Relaxed structures from a DFT study of a 4-layer stack of InSe in AbbA BccB CaaC AbbA stacking; sites lettered from the bottom, anions in capitals

They can include metastable forms, forms that only their symmetry keeps from distorting, and reference structures, such as a clean host or a free molecule. Many lattices were held, and may come from another functional.

A free-standing sheet (8 In and 8 Se atoms), relaxed in optB86b-vdW:
16
Lattice="3.4831 -2.011 0 3.4831 2.011 0 0 0 46" pbc="T T F"
Se 0 0 7.66
In 2.322 0 8.964
In 2.322 0 11.762
Se 0 0 13.07
Se 2.322 0 16.084
In 4.644 0 17.389
In 4.644 0 20.188
Se 2.322 0 21.495
Se 4.644 0 24.506
In 0 0 25.811
In 0 0 28.61
Se 4.644 0 29.916
Se 0 0 32.932
In 2.322 0 34.237
In 2.322 0 37.035
Se 0 0 38.34
